Relaxed structures: I41/amd TiO2(112) on P4/nmm Bi2OS2(001)

1 cell of TiO2(112) on 2 of Bi2OS2(001), with [11-1] along [110]; the film is strained by +4.4% and +2.3% in the plane and −3.9% along its normal. The learned potential PET-MAD placed the film on the substrate, for up to three pairs of terminations. DFT then relaxed up to 6 Å on each side of the interface, with the rest of the substrate held and the rest of the film rigid, and the same atoms of each slab alone.

The interface (16 Bi, 40 O, 16 S and 16 Ti atoms), relaxed in r2SCAN+rVV10:
88
Lattice="3.9508 3.9508 0 -3.9508 3.9508 0 0 0 57.6" pbc="T T F"
S 0.004 1.98 6.801
S 0.004 5.93 6.801
Bi -1.984 3.952 7.145
Bi 1.967 3.952 7.145
S -1.975 3.952 9.63
S 1.976 3.952 9.63
Bi 0 1.975 10.965
Bi 0 5.926 10.965
O 0 0 12.22
O -1.975 1.975 12.22
O 1.975 1.975 12.22
O 0 3.951 12.22
Bi -1.975 3.951 13.475
Bi 1.975 3.951 13.475
S 0 1.975 14.826
S 0 5.926 14.826
Bi 0 1.975 17.33
Bi 0 5.926 17.33
S -1.975 3.951 17.691
S 1.975 3.951 17.691
S 0 1.975 20.669
S 0 5.926 20.669
Bi -1.975 3.951 21.03
Bi 1.975 3.951 21.03
S -1.975 3.951 23.534
S 1.975 3.951 23.534
Bi 0 1.975 24.885
Bi 0 5.926 24.885
O 0 0 26.14
O -1.975 1.975 26.14
O 1.975 1.975 26.14
O 0 3.951 26.14
Bi -1.975 3.951 27.395
Bi 1.975 3.951 27.395
S 0.059 1.987 28.864
S 0.063 5.925 28.868
Bi 1.512 1.92 31.043
Bi 1.476 5.95 31.112
S 0.044 3.858 31.965
S 3.772 4.084 31.966
O -1.827 5.294 33.495
O 1.268 6.121 33.498
Ti -2.825 3.949 34.305
Ti -0.095 5.145 34.336
O -1.264 3.668 35.233
O -0.335 6.702 35.253
O 0.12 1.198 35.502
O 1.133 4.139 35.522
Ti -0.032 2.874 36.493
Ti 2.81 3.983 36.503
O -1.382 1.704 37.405
O 1.644 2.618 37.399
O -0.824 4.095 37.828
O 0.081 7.146 37.84
Ti -2.139 2.92 38.739
Ti -1.095 5.82 38.731
O 0.627 5.553 39.644
O -2.393 4.632 39.656
O -0.933 2.155 40.064
O 2.086 3.08 40.054
Ti 0.786 1.894 40.981
Ti 1.83 4.794 40.974
O -0.399 0.577 41.887
O 0.532 3.606 41.899
O -1.959 5.08 42.307
O 1.06 6.005 42.297
Ti -3.147 3.769 43.217
Ti -0.24 4.819 43.224
O -1.425 3.502 44.13
O -0.494 6.531 44.142
O 0.034 1.028 44.54
O 0.966 4.054 44.55
Ti -0.222 2.743 45.46
Ti 2.685 3.794 45.468
O -1.527 1.583 46.367
O 1.526 2.478 46.361
O -0.958 3.978 46.773
O -0.031 7.006 46.776
Ti -2.343 2.85 47.693
Ti -1.162 5.617 47.688
O -2.486 4.541 48.672
O 0.53 5.474 48.672
O -1.038 2.147 48.931
O 2.086 2.974 48.927
Ti 0.453 1.896 49.869
Ti 1.837 4.462 49.865
O -0.503 0.684 50.833
O 0.627 3.506 50.834

The strained slab of I41/amd TiO2(112) alone (32 O and 16 Ti atoms), relaxed in r2SCAN+rVV10:
48
Lattice="3.9508 3.9508 0 -3.9508 3.9508 0 0 0 30.72" pbc="T T F"
O -1.8 4.997 6.617
O 0.98 6.164 6.612
Ti -2.788 3.815 7.577
Ti -0.194 5.172 7.577
O -1.324 3.547 8.544
O -0.455 6.632 8.552
O 0.129 1.147 8.763
O 1.092 4.138 8.763
Ti -0.005 2.848 9.763
Ti 2.792 4.005 9.766
O -1.376 1.695 10.683
O 1.637 2.627 10.68
O -0.813 4.096 11.089
O 0.087 7.152 11.098
Ti -2.123 2.934 12.002
Ti -1.079 5.834 11.994
O -2.376 4.646 12.919
O 0.643 5.567 12.907
O -0.916 2.168 13.327
O 2.102 3.093 13.318
Ti 0.802 1.908 14.245
Ti 1.846 4.808 14.237
O -0.383 0.59 15.15
O 0.549 3.62 15.162
O -1.942 5.094 15.57
O 1.077 6.018 15.56
Ti -3.13 3.782 16.48
Ti -0.223 4.833 16.488
O -1.408 3.515 17.393
O -0.477 6.545 17.405
O 0.051 1.042 17.803
O 0.983 4.068 17.813
Ti -0.205 2.757 18.723
Ti 2.702 3.807 18.731
O -1.51 1.597 19.631
O 1.543 2.492 19.624
O -0.942 3.992 20.036
O -0.014 7.02 20.039
Ti -2.327 2.863 20.956
Ti -1.146 5.631 20.951
O -2.47 4.555 21.936
O 0.546 5.488 21.935
O -1.021 2.161 22.195
O 2.103 2.987 22.19
Ti 0.469 1.91 23.132
Ti 1.854 4.475 23.129
O -0.486 0.698 24.097
O 0.643 3.52 24.098
